Relaxed structures from a DFT study of CH3CCC(CH3)O adsorbed on Co/Si-terminated CoSi2(110)

They can include metastable forms and reference structures, such as a clean host or a free molecule. Learned potentials proposed many of the starting structures, and made any amorphous part.

A slab (C5Co30H6OSi60), relaxed in rev-vdW-DF2 with the first 54 atoms held:
102
Lattice="11.3475 0 0 -3.7825 10.6985 0 0 0 25" pbc="T T F"
Co 0 0 6
Si 6.935 0.446 6
Si 9.456 1.337 6
Co 5.043 1.783 6
Si 0.63 2.229 6
Si 3.152 3.12 6
Co -1.261 3.566 6
Si 5.674 4.012 6
Si 8.195 4.904 6
Co 3.783 5.349 6
Si -0.63 5.795 6
Si 1.891 6.687 6
Co -2.522 7.132 6
Si 4.413 7.578 6
Si 6.935 8.47 6
Co 2.522 8.915 6
Si -1.891 9.361 6
Si 0.63 10.253 6
Si 1.261 0.446 7.891
Co 8.195 0.892 7.891
Si 3.783 1.337 7.891
Si 6.304 2.229 7.891
Co 1.891 2.675 7.891
Si 8.826 3.12 7.891
Si 0 4.012 7.891
Co 6.935 4.458 7.891
Si 2.522 4.904 7.891
Si 5.043 5.795 7.891
Co 0.63 6.241 7.891
Si 7.565 6.687 7.891
Si -1.261 7.578 7.891
Co 5.674 8.024 7.891
Si 1.261 8.47 7.891
Si 3.782 9.361 7.891
Co -0.63 9.807 7.891
Si 6.304 10.253 7.891
Co 0 0 9.783
Si 6.935 0.446 9.783
Si 9.456 1.337 9.783
Co 5.043 1.783 9.783
Si 0.63 2.229 9.783
Si 3.152 3.12 9.783
Co -1.261 3.566 9.783
Si 5.674 4.012 9.783
Si 8.195 4.904 9.783
Co 3.783 5.349 9.783
Si -0.63 5.795 9.783
Si 1.891 6.687 9.783
Co -2.522 7.132 9.783
Si 4.413 7.578 9.783
Si 6.935 8.47 9.783
Co 2.522 8.915 9.783
Si -1.891 9.361 9.783
Si 0.63 10.253 9.783
Co 8.217 0.863 11.636
Si 3.724 1.285 11.585
Si 6.347 2.174 11.623
Co 0.612 6.227 11.618
Co 5.693 8.049 11.59
Co -0.643 9.775 11.623
Si 1.248 0.454 11.706
Co 1.898 2.724 11.744
Si 8.817 3.108 11.679
Si -0.053 4.026 11.718
Si 2.539 4.947 11.731
Si 5.028 5.842 11.684
Si 7.57 6.701 11.714
Si -1.275 7.554 11.697
Si 1.275 8.453 11.691
Si 3.77 9.336 11.695
Si 6.339 10.262 11.721
Co 6.92 4.462 11.756
Si 5.514 3.849 13.333
Co 4.97 1.666 13.375
Si 6.878 0.382 13.487
Si 0.543 2.25 13.527
Co -2.504 7.192 13.548
Si 4.538 7.699 13.535
Si -1.863 9.413 13.547
Co 0.006 0.021 13.596
Si 9.414 1.354 13.552
Co 9.991 3.599 13.573
Co 3.744 5.559 13.643
Si -0.636 5.819 13.594
Si 1.739 6.665 13.555
Si 6.898 8.47 13.562
Co 2.537 8.825 13.591
Si 0.637 10.152 13.559
Si 3.146 3.062 13.705
Si 8.079 4.969 13.699
C 4.998 4.563 14.985
C 3.57 4.268 15.151
O 7.265 5.19 15.288
C 6.028 5.121 15.765
H 1.675 4.381 16.168
C 2.746 4.508 16.385
H 2.887 5.525 16.787
H 5.897 6.758 17.102
H 3.013 3.785 17.177
C 5.9 5.653 17.151
H 4.974 5.324 17.633
H 6.77 5.357 17.753

A slab (C5Co30H6OSi60), relaxed in rev-vdW-DF2 with the first 54 atoms held:
102
Lattice="11.3475 0 0 -3.7825 10.6985 0 0 0 25" pbc="T T F"
Co 0 0 6
Si 6.935 0.446 6
Si 9.456 1.337 6
Co 5.043 1.783 6
Si 0.63 2.229 6
Si 3.152 3.12 6
Co -1.261 3.566 6
Si 5.674 4.012 6
Si 8.195 4.904 6
Co 3.783 5.349 6
Si -0.63 5.795 6
Si 1.891 6.687 6
Co -2.522 7.132 6
Si 4.413 7.578 6
Si 6.935 8.47 6
Co 2.522 8.915 6
Si -1.891 9.361 6
Si 0.63 10.253 6
Si 1.261 0.446 7.891
Co 8.195 0.892 7.891
Si 3.783 1.337 7.891
Si 6.304 2.229 7.891
Co 1.891 2.675 7.891
Si 8.826 3.12 7.891
Si 0 4.012 7.891
Co 6.935 4.458 7.891
Si 2.522 4.904 7.891
Si 5.043 5.795 7.891
Co 0.63 6.241 7.891
Si 7.565 6.687 7.891
Si -1.261 7.578 7.891
Co 5.674 8.024 7.891
Si 1.261 8.47 7.891
Si 3.782 9.361 7.891
Co -0.63 9.807 7.891
Si 6.304 10.253 7.891
Co 0 0 9.783
Si 6.935 0.446 9.783
Si 9.456 1.337 9.783
Co 5.043 1.783 9.783
Si 0.63 2.229 9.783
Si 3.152 3.12 9.783
Co -1.261 3.566 9.783
Si 5.674 4.012 9.783
Si 8.195 4.904 9.783
Co 3.783 5.349 9.783
Si -0.63 5.795 9.783
Si 1.891 6.687 9.783
Co -2.522 7.132 9.783
Si 4.413 7.578 9.783
Si 6.935 8.47 9.783
Co 2.522 8.915 9.783
Si -1.891 9.361 9.783
Si 0.63 10.253 9.783
Co 1.925 2.68 11.607
Co 0.588 6.232 11.587
Co 5.712 8.049 11.602
Co -0.595 9.825 11.624
Si 1.299 0.46 11.683
Co 8.169 0.87 11.686
Si 6.292 2.229 11.722
Si 8.8 3.111 11.687
Si 0.008 3.983 11.68
Si 2.48 4.926 11.662
Si 5.013 5.872 11.656
Si 7.58 6.692 11.702
Si -1.274 7.604 11.696
Si 1.25 8.445 11.674
Si 3.805 9.316 11.676
Si 6.343 10.257 11.709
Si 3.837 1.351 11.76
Co 6.863 4.449 11.782
Si 6.896 0.254 13.504
Si 9.547 1.295 13.465
Si 3.105 3.206 13.527
Co -1.226 3.526 13.525
Si 8.288 4.926 13.496
Co 3.638 5.612 13.502
Co 2.559 8.68 13.521
Co 0.107 0.009 13.551
Si 0.752 2.25 13.599
Si 5.485 4.268 13.631
Si -0.644 5.785 13.56
Co -2.51 7.173 13.562
Si 4.633 7.679 13.632
Si 6.934 8.491 13.552
Si -1.754 9.397 13.581
Si 0.666 10.157 13.603
Co 5.142 1.774 13.702
Si 1.575 6.602 13.662
O 8.181 0.616 14.797
C 6.497 2.176 15.056
C 5.578 3.209 15.18
C 7.676 1.729 15.501
H 3.853 4.051 16.205
H 9.559 2.431 16.275
C 4.751 3.453 16.418
C 8.527 2.238 16.61
H 4.447 2.504 16.886
H 8.109 3.173 17.006
H 5.362 4.015 17.146
H 8.575 1.495 17.424

A slab (C5Co30H6OSi60), relaxed in rev-vdW-DF2 with the first 54 atoms held:
102
Lattice="11.3475 0 0 -3.7825 10.6985 0 0 0 25" pbc="T T F"
Co 0 0 6
Si 6.935 0.446 6
Si 9.456 1.337 6
Co 5.043 1.783 6
Si 0.63 2.229 6
Si 3.152 3.12 6
Co -1.261 3.566 6
Si 5.674 4.012 6
Si 8.195 4.904 6
Co 3.783 5.349 6
Si -0.63 5.795 6
Si 1.891 6.687 6
Co -2.522 7.132 6
Si 4.413 7.578 6
Si 6.935 8.47 6
Co 2.522 8.915 6
Si -1.891 9.361 6
Si 0.63 10.253 6
Si 1.261 0.446 7.891
Co 8.195 0.892 7.891
Si 3.783 1.337 7.891
Si 6.304 2.229 7.891
Co 1.891 2.675 7.891
Si 8.826 3.12 7.891
Si 0 4.012 7.891
Co 6.935 4.458 7.891
Si 2.522 4.904 7.891
Si 5.043 5.795 7.891
Co 0.63 6.241 7.891
Si 7.565 6.687 7.891
Si -1.261 7.578 7.891
Co 5.674 8.024 7.891
Si 1.261 8.47 7.891
Si 3.782 9.361 7.891
Co -0.63 9.807 7.891
Si 6.304 10.253 7.891
Co 0 0 9.783
Si 6.935 0.446 9.783
Si 9.456 1.337 9.783
Co 5.043 1.783 9.783
Si 0.63 2.229 9.783
Si 3.152 3.12 9.783
Co -1.261 3.566 9.783
Si 5.674 4.012 9.783
Si 8.195 4.904 9.783
Co 3.783 5.349 9.783
Si -0.63 5.795 9.783
Si 1.891 6.687 9.783
Co -2.522 7.132 9.783
Si 4.413 7.578 9.783
Si 6.935 8.47 9.783
Co 2.522 8.915 9.783
Si -1.891 9.361 9.783
Si 0.63 10.253 9.783
Co 1.889 2.683 11.621
Co 6.923 4.47 11.63
Co 0.602 6.241 11.642
Co -0.608 9.784 11.595
Si 1.291 0.448 11.679
Co 8.23 0.884 11.741
Si 3.785 1.329 11.687
Si 6.303 2.23 11.69
Si 8.812 3.141 11.666
Si -0.015 4.005 11.689
Si 2.512 4.91 11.688
Si 5.02 5.782 11.692
Si 7.598 6.66 11.718
Co 5.667 8.027 11.679
Si 1.268 8.457 11.688
Si 3.756 9.36 11.687
Si 6.356 10.3 11.7
Si -1.311 7.561 11.754
Si 6.954 8.526 13.373
Si 6.858 0.403 13.489
Co 5.023 1.791 13.55
Si 0.631 2.246 13.543
Si 3.096 3.098 13.536
Co 10.056 3.549 13.524
Si 5.681 4.016 13.534
Si -0.663 5.784 13.531
Si 4.307 7.544 13.455
Si -1.749 9.371 13.537
Si 8.167 4.874 13.559
Co 3.759 5.329 13.574
Si 1.832 6.648 13.553
Co 2.478 8.888 13.568
Si 0.589 10.245 13.562
Co -3.596 10.677 13.625
Si 9.489 1.279 13.681
Co 8.751 7.178 13.751
C 6.765 9.499 14.999
C 10.125 0.168 15.116
O 8.143 7.664 15.587
C 7.38 8.615 15.973
H 10.355 2.013 16.233
C 10.349 0.926 16.41
H -0.046 0.656 16.892
H 9.527 0.722 17.117
C 7.067 8.655 17.44
H 6.088 9.11 17.634
H 7.098 7.635 17.844
H 7.831 9.25 17.966

A slab (C5Co30H6OSi60), relaxed in rev-vdW-DF2 with the first 54 atoms held:
102
Lattice="11.3475 0 0 -3.7825 10.6985 0 0 0 25" pbc="T T F"
Co 0 0 6
Si 6.935 0.446 6
Si 9.456 1.337 6
Co 5.043 1.783 6
Si 0.63 2.229 6
Si 3.152 3.12 6
Co -1.261 3.566 6
Si 5.674 4.012 6
Si 8.195 4.904 6
Co 3.783 5.349 6
Si -0.63 5.795 6
Si 1.891 6.687 6
Co -2.522 7.132 6
Si 4.413 7.578 6
Si 6.935 8.47 6
Co 2.522 8.915 6
Si -1.891 9.361 6
Si 0.63 10.253 6
Si 1.261 0.446 7.891
Co 8.195 0.892 7.891
Si 3.783 1.337 7.891
Si 6.304 2.229 7.891
Co 1.891 2.675 7.891
Si 8.826 3.12 7.891
Si 0 4.012 7.891
Co 6.935 4.458 7.891
Si 2.522 4.904 7.891
Si 5.043 5.795 7.891
Co 0.63 6.241 7.891
Si 7.565 6.687 7.891
Si -1.261 7.578 7.891
Co 5.674 8.024 7.891
Si 1.261 8.47 7.891
Si 3.782 9.361 7.891
Co -0.63 9.807 7.891
Si 6.304 10.253 7.891
Co 0 0 9.783
Si 6.935 0.446 9.783
Si 9.456 1.337 9.783
Co 5.043 1.783 9.783
Si 0.63 2.229 9.783
Si 3.152 3.12 9.783
Co -1.261 3.566 9.783
Si 5.674 4.012 9.783
Si 8.195 4.904 9.783
Co 3.783 5.349 9.783
Si -0.63 5.795 9.783
Si 1.891 6.687 9.783
Co -2.522 7.132 9.783
Si 4.413 7.578 9.783
Si 6.935 8.47 9.783
Co 2.522 8.915 9.783
Si -1.891 9.361 9.783
Si 0.63 10.253 9.783
Co 8.171 0.889 11.605
Co 6.898 4.439 11.622
Co 0.589 6.22 11.595
Co 5.718 8.039 11.588
Si 1.29 0.445 11.675
Si 3.804 1.335 11.73
Co 1.931 2.7 11.741
Si 8.786 3.112 11.689
Si -0.039 4.015 11.699
Si 2.503 4.954 11.685
Si 5.067 5.83 11.656
Si 7.579 6.659 11.696
Si -1.278 7.57 11.699
Si 1.289 8.396 11.655
Si 3.83 9.347 11.653
Si 6.305 10.283 11.686
Si 6.256 2.215 11.754
Co -0.566 9.814 11.768
Si 0.46 2.215 13.389
Co 11.334 0.018 13.538
Si 6.982 0.352 13.521
Co 3.768 5.664 13.489
Si 6.968 8.465 13.549
Co 2.678 8.661 13.493
Si -1.964 9.323 13.5
Si 9.343 1.311 13.591
Si 3.218 3.369 13.561
Co 9.988 3.569 13.558
Si 5.629 4.125 13.601
Si 8.04 4.859 13.59
Si -0.612 5.777 13.55
Si 1.674 6.606 13.619
Co 8.825 7.075 13.561
Si 0.811 10.015 13.612
Co 4.968 1.785 13.692
Si 4.75 7.711 13.695
C 3.657 1.449 15.099
O 2.333 3.33 15.07
C 4.471 0.335 15.184
C 2.657 2.146 15.678
H 2.378 10.078 16.175
C 5.287 0.004 16.412
H 0.755 1.775 16.594
H 5.623 0.917 16.925
C 1.826 1.765 16.853
H 0.868 10.129 17.108
H 2.098 0.766 17.214
H 1.976 2.495 17.666

A slab (C5Co30H6OSi60), relaxed in rev-vdW-DF2 with the first 54 atoms held:
102
Lattice="11.3475 0 0 -3.7825 10.6985 0 0 0 25" pbc="T T F"
Co 0 0 6
Si 6.935 0.446 6
Si 9.456 1.337 6
Co 5.043 1.783 6
Si 0.63 2.229 6
Si 3.152 3.12 6
Co -1.261 3.566 6
Si 5.674 4.012 6
Si 8.195 4.904 6
Co 3.783 5.349 6
Si -0.63 5.795 6
Si 1.891 6.687 6
Co -2.522 7.132 6
Si 4.413 7.578 6
Si 6.935 8.47 6
Co 2.522 8.915 6
Si -1.891 9.361 6
Si 0.63 10.253 6
Si 1.261 0.446 7.891
Co 8.195 0.892 7.891
Si 3.783 1.337 7.891
Si 6.304 2.229 7.891
Co 1.891 2.675 7.891
Si 8.826 3.12 7.891
Si 0 4.012 7.891
Co 6.935 4.458 7.891
Si 2.522 4.904 7.891
Si 5.043 5.795 7.891
Co 0.63 6.241 7.891
Si 7.565 6.687 7.891
Si -1.261 7.578 7.891
Co 5.674 8.024 7.891
Si 1.261 8.47 7.891
Si 3.782 9.361 7.891
Co -0.63 9.807 7.891
Si 6.304 10.253 7.891
Co 0 0 9.783
Si 6.935 0.446 9.783
Si 9.456 1.337 9.783
Co 5.043 1.783 9.783
Si 0.63 2.229 9.783
Si 3.152 3.12 9.783
Co -1.261 3.566 9.783
Si 5.674 4.012 9.783
Si 8.195 4.904 9.783
Co 3.783 5.349 9.783
Si -0.63 5.795 9.783
Si 1.891 6.687 9.783
Co -2.522 7.132 9.783
Si 4.413 7.578 9.783
Si 6.935 8.47 9.783
Co 2.522 8.915 9.783
Si -1.891 9.361 9.783
Si 0.63 10.253 9.783
Co 8.173 0.899 11.616
Co 1.862 2.669 11.59
Co 6.992 4.449 11.603
Co 5.645 8.014 11.649
Si 1.229 0.44 11.703
Si 3.777 1.38 11.698
Si 6.293 2.254 11.689
Si 8.878 3.105 11.747
Si 2.537 4.872 11.714
Si 5.087 5.762 11.664
Si 7.556 6.688 11.658
Si -1.248 7.606 11.68
Si 1.259 8.477 11.691
Si 3.789 9.372 11.656
Co -0.622 9.839 11.661
Si 6.29 10.253 11.683
Si -0.042 3.978 11.766
Co 0.647 6.234 11.752
Si 0.701 2.201 13.541
Co 3.95 5.141 13.519
Si -0.704 5.752 13.507
Si 2.058 6.685 13.545
Co 8.781 7.134 13.491
Si 6.917 8.487 13.527
Co 2.578 8.976 13.495
Si -1.945 9.352 13.501
Si 0.701 10.345 13.508
Co 11.292 0.017 13.573
Si 6.881 0.534 13.561
Si 9.334 1.242 13.553
Co 5.007 1.96 13.567
Si 2.969 3.038 13.61
Si 5.956 4.061 13.648
Si 8.21 4.902 13.563
Si 4.413 7.468 13.565
Co 10.067 3.419 13.717
C 0.178 5.606 15.176
C 1.433 6.157 15.249
O -1.152 3.764 15.668
C -0.468 4.726 16.127
H 3.267 6.711 16.25
C 2.317 6.203 16.465
H 2.56 5.187 16.82
H 1.824 6.735 17.294
C -0.373 4.867 17.614
H -0.374 5.923 17.916
H 0.572 4.423 17.968
H -1.204 4.331 18.088
